Relaxed structures from a DFT study of these cases:
- Br in place of one Si atom 0.6 Å below the Ni-terminated δ-Ni2Si(100) surface; axes b < a < c
- Br in place of one Si atom 3.1 Å below the Ni-terminated δ-Ni2Si(100) surface; axes b < a < c

They can include metastable forms, forms that only their symmetry keeps from distorting, and reference structures, such as a clean host or a free molecule. Many lattices were held, and may come from another functional. Learned potentials proposed many of the starting structures, and made any amorphous part.

A slab (1 Br, 40 Ni and 19 Si atoms), relaxed in rev-vdW-DF2 with the first 24 atoms held:
60
Lattice="7.9554 0 0 -3.4654 6.5672 0 0 0 25.6" pbc="T T F"
Ni 0.833 1.489 5.5
Ni -0.9 4.773 5.5
Ni 3.056 2.662 6.145
Ni 1.323 5.945 6.145
Si 6.811 0.446 6.372
Si 5.078 3.729 6.372
Si 2.833 0.446 6.732
Si 1.101 3.729 6.732
Ni -0.922 2.662 6.958
Ni -2.655 5.945 6.958
Ni 4.811 1.489 7.603
Ni 3.078 4.773 7.603
Ni 1.412 1.794 8.006
Ni -0.321 5.078 8.006
Ni 7.145 0.622 8.652
Ni 5.412 3.905 8.652
Si 3.39 2.838 8.878
Si 1.657 6.122 8.878
Si -0.588 2.838 9.238
Si -2.321 6.122 9.238
Ni 3.167 0.622 9.464
Ni 1.434 3.905 9.464
Ni 5.39 1.794 10.109
Ni 3.657 5.078 10.109
Ni 0.813 1.478 10.528
Ni -0.912 4.766 10.535
Ni 3.05 2.659 11.139
Ni 1.313 5.94 11.137
Si 6.809 0.445 11.404
Si 5.08 3.73 11.379
Si 2.823 0.434 11.751
Si 1.086 3.727 11.751
Ni -0.919 2.663 12.038
Ni -2.651 5.947 12.038
Ni 4.799 1.474 12.571
Ni 3.059 4.771 12.571
Ni 1.396 1.786 13.006
Ni -0.353 5.06 13.051
Ni 5.402 3.9 13.628
Ni 7.145 0.622 13.678
Si 3.377 2.831 13.881
Si 1.682 6.135 13.909
Ni 3.13 0.59 14.425
Si -0.658 2.794 14.377
Ni 1.388 3.892 14.425
Si -2.396 6.087 14.377
Ni 5.282 1.787 15.029
Ni 3.591 4.992 15.03
Ni 0.963 1.557 15.482
Ni -0.999 4.72 15.678
Ni 3.05 2.658 16.135
Ni 1.216 5.888 16.085
Si 2.737 0.415 16.743
Si 1.022 3.665 16.743
Si 5.014 3.695 16.694
Ni -0.955 2.45 16.756
Ni -2.847 6.037 16.756
Ni 4.753 1.402 17.385
Ni 2.975 4.772 17.386
Br 6.759 0.417 18.297

A slab (1 Br, 40 Ni and 19 Si atoms), relaxed in rev-vdW-DF2 with the first 24 atoms held:
60
Lattice="7.9554 0 0 -3.4654 6.5672 0 0 0 25.6" pbc="T T F"
Ni 0.833 1.489 5.5
Ni -0.9 4.773 5.5
Ni 3.056 2.662 6.145
Ni 1.323 5.945 6.145
Si 6.811 0.446 6.372
Si 5.078 3.729 6.372
Si 2.833 0.446 6.732
Si 1.101 3.729 6.732
Ni -0.922 2.662 6.958
Ni -2.655 5.945 6.958
Ni 4.811 1.489 7.603
Ni 3.078 4.773 7.603
Ni 1.412 1.794 8.006
Ni -0.321 5.078 8.006
Ni 7.145 0.622 8.652
Ni 5.412 3.905 8.652
Si 3.39 2.838 8.878
Si 1.657 6.122 8.878
Si -0.588 2.838 9.238
Si -2.321 6.122 9.238
Ni 3.167 0.622 9.464
Ni 1.434 3.905 9.464
Ni 5.39 1.794 10.109
Ni 3.657 5.078 10.109
Ni 0.841 1.506 10.537
Ni -0.881 4.769 10.537
Ni 3.079 2.663 11.131
Ni 1.337 5.963 11.131
Si 6.813 0.463 11.36
Si 5.094 3.722 11.36
Si 1.112 3.734 11.713
Si 2.832 0.444 11.773
Ni -2.662 5.942 11.914
Ni -0.899 2.674 12.031
Ni 4.791 1.478 12.617
Ni 3.048 4.755 12.615
Ni 1.448 1.902 13.039
Ni -0.211 5.046 13.039
Ni 7.109 0.654 13.589
Ni 5.419 3.857 13.589
Si 3.42 2.855 13.998
Si 1.689 6.136 13.997
Si -0.605 2.829 14.384
Br -2.404 6.077 14.509
Ni 3.212 0.645 14.554
Ni 1.413 3.894 14.586
Ni 5.397 1.798 15.126
Ni 3.539 5.017 15.122
Ni 0.95 1.623 15.79
Ni -0.721 4.794 15.788
Ni 3.119 2.69 16.243
Ni 1.383 5.982 16.242
Ni -0.935 2.656 16.841
Si 2.891 0.476 16.924
Si 1.138 3.749 16.916
Ni -2.628 5.958 17.019
Si 6.784 0.427 17.093
Si 5.046 3.716 17.096
Ni 4.834 1.501 17.56
Ni 3.089 4.779 17.569

A slab (1 Br, 40 Ni and 19 Si atoms), relaxed in rev-vdW-DF2 with the first 24 atoms held:
60
Lattice="7.9554 0 0 -3.4654 6.5672 0 0 0 25.6" pbc="T T F"
Ni 0.833 1.489 5.5
Ni -0.9 4.773 5.5
Ni 3.056 2.662 6.145
Ni 1.323 5.945 6.145
Si 6.811 0.446 6.372
Si 5.078 3.729 6.372
Si 2.833 0.446 6.732
Si 1.101 3.729 6.732
Ni -0.922 2.662 6.958
Ni -2.655 5.945 6.958
Ni 4.811 1.489 7.603
Ni 3.078 4.773 7.603
Ni 1.412 1.794 8.006
Ni -0.321 5.078 8.006
Ni 7.145 0.622 8.652
Ni 5.412 3.905 8.652
Si 3.39 2.838 8.878
Si 1.657 6.122 8.878
Si -0.588 2.838 9.238
Si -2.321 6.122 9.238
Ni 3.167 0.622 9.464
Ni 1.434 3.905 9.464
Ni 5.39 1.794 10.109
Ni 3.657 5.078 10.109
Ni 0.813 1.478 10.521
Ni -0.889 4.778 10.519
Ni 3.038 2.652 11.15
Ni 1.333 5.951 11.116
Si 5.079 3.729 11.352
Si 6.8 0.44 11.47
Si 2.889 0.436 11.8
Si 1.125 3.78 11.8
Ni -0.894 2.678 11.999
Ni -2.626 5.959 11.999
Ni 4.845 1.501 12.565
Ni 3.107 4.794 12.565
Ni 1.35 1.762 12.978
Ni -0.37 5.052 13.023
Ni 5.475 3.938 13.553
Ni 7.135 0.616 13.732
Si 3.389 2.838 13.778
Ni 3.117 0.622 14.392
Si -0.628 2.834 14.361
Ni 1.405 3.865 14.392
Si -2.346 6.091 14.361
Br 1.809 6.202 14.908
Ni 5.255 2.064 15.057
Ni 3.804 4.816 15.057
Ni 0.957 1.555 15.467
Ni -0.906 4.77 15.732
Ni 3.018 2.643 16.033
Si 2.685 0.5 16.806
Ni -0.934 2.353 16.795
Si 1.063 3.578 16.806
Si 5.122 3.753 16.784
Ni -2.917 6.111 16.795
Ni 4.657 1.623 17.496
Ni 3.102 4.572 17.496
Si 6.404 0.232 17.648
Ni 0.846 5.695 17.556
